Relaxed structures: Cc Ga2Se3(010) on Fd-3m Ge(110)

1 cell of Ga2Se3(010) on 2 of Ge(110), with [100] along [1-1-2]; the film is strained by +4.4% and +2.9% in the plane and −1.7% along its normal. The learned potential PET-MAD placed the film on the substrate, for up to three pairs of terminations. DFT then relaxed up to 6 Å on each side of the interface, with the rest of the substrate held and the rest of the film rigid, and the same atoms of each slab alone.

The interface (16 Ga, 44 Ge, 4 H and 24 Se atoms), relaxed in r2SCAN+rVV10:
88
Lattice="4.0008 5.658 0 -4.0008 5.658 0 0 0 57.6" pbc="T T F"
H 0.011 1.942 6.628
H -1.999 5.136 6.625
H 2.002 5.136 6.625
H 0.011 7.6 6.628
Ge 0.004 2.852 7.87
Ge -1.997 4.229 7.87
Ge 2.004 4.229 7.87
Ge 0.004 8.509 7.87
Ge 0.004 1.418 9.841
Ge -1.997 5.659 9.842
Ge 2.004 5.659 9.842
Ge 0.004 7.076 9.841
Ge 0.002 2.829 11.844
Ge -1.998 4.246 11.844
Ge 2.003 4.246 11.844
Ge 0.002 8.487 11.844
Ge 0 1.414 13.845
Ge -2 5.658 13.845
Ge 2 5.658 13.845
Ge 0 7.073 13.845
Ge 0 2.829 15.845
Ge -2 4.244 15.845
Ge 2 4.244 15.845
Ge 0 8.487 15.845
Ge 0 1.414 17.846
Ge -2 5.658 17.846
Ge 2 5.658 17.846
Ge 0 7.073 17.846
Ge 0 2.829 19.846
Ge -2 4.244 19.846
Ge 2 4.244 19.846
Ge 0 8.487 19.846
Ge 0 1.414 21.846
Ge -2 5.658 21.846
Ge 2 5.658 21.846
Ge 0 7.073 21.846
Ge 0.007 2.832 23.848
Ge -1.998 4.238 23.834
Ge 2.001 4.26 23.862
Ge -0.004 8.491 23.855
Ge -0.027 1.395 25.839
Ge -1.999 5.675 25.813
Ge 2.004 5.592 25.927
Ge 0.03 7.054 25.855
Ge 0.137 2.983 27.718
Ge -0.128 8.651 27.74
Ge -1.991 4.233 27.794
Ge 1.994 4.557 28.194
Ga -1.999 5.777 29.682
Se -0.064 1.503 29.751
Se 0.076 7.167 29.807
Se 1.974 4.449 31.64
Ga -0.029 2.92 31.733
Ga 0.011 8.691 31.699
Se -1.985 4.47 31.823
Se 0.111 1.546 33.643
Ga 2.142 5.935 33.606
Se -0.024 7.203 33.655
Se -1.912 4.387 35.518
Se 1.953 4.354 35.49
Ga 0.119 8.757 35.58
Se -0.036 1.607 37.356
Ga -2.038 5.776 37.412
Ga 1.96 5.771 37.498
Se -0.032 7.269 37.553
Ga 0.117 3.097 39.331
Se -2.047 4.358 39.418
Se 2.088 4.383 39.393
Se -0.048 1.525 41.222
Se 0.088 7.216 41.25
Ga -1.881 5.928 41.311
Se 1.964 4.436 43.088
Ga -0.038 8.605 43.144
Ga -0.04 2.942 43.229
Se -2.032 4.439 43.285
Se 0.088 1.554 45.125
Ga 2.118 5.926 45.062
Se -0.047 7.187 45.15
Se 1.953 4.347 46.947
Se -1.948 4.414 46.957
Ga 0.122 8.738 47.068
Se -0.05 1.533 48.828
Ga -2.043 5.69 48.941
Ga 1.93 5.78 48.941
Se -0.051 7.246 49.035
Ga -0.083 3.416 50.329
Se 2.016 4.308 50.794
Se -2.067 4.426 50.963

The strained slab of Cc Ga2Se3(010) alone (16 Ga and 24 Se atoms), relaxed in r2SCAN+rVV10:
40
Lattice="4.0008 5.658 0 -4.0008 5.658 0 0 0 34.56" pbc="T T F"
Se -0.078 1.624 6.637
Se 0.005 7.166 6.805
Ga -2.095 6.274 7.269
Se 1.938 4.443 8.567
Ga -0.055 2.889 8.658
Ga -0.081 8.638 8.659
Se -2.061 4.393 8.772
Ga 2.111 5.939 10.533
Se 0.041 1.615 10.643
Se -0.058 7.209 10.655
Se 1.941 4.385 12.45
Se -1.923 4.418 12.478
Ga 0.108 8.788 12.539
Se -0.047 1.638 14.316
Ga -2.049 5.808 14.372
Ga 1.949 5.802 14.457
Se -0.043 7.3 14.513
Ga 0.106 3.128 16.29
Se -2.058 4.39 16.378
Se 2.077 4.415 16.352
Se -0.059 1.556 18.182
Se 0.077 7.247 18.21
Ga -1.893 5.959 18.271
Se 1.953 4.467 20.048
Ga -0.049 8.637 20.104
Ga -0.051 2.973 20.189
Se -2.044 4.471 20.245
Ga 2.106 5.957 22.022
Se 0.076 1.585 22.084
Se -0.058 7.219 22.11
Se -1.959 4.445 23.917
Se 1.942 4.378 23.906
Ga 0.111 8.769 24.027
Se -0.061 1.565 25.787
Ga -2.054 5.721 25.9
Ga 1.918 5.811 25.901
Se -0.062 7.277 25.995
Ga -0.095 3.447 27.289
Se 2.005 4.339 27.754
Se -2.079 4.457 27.923
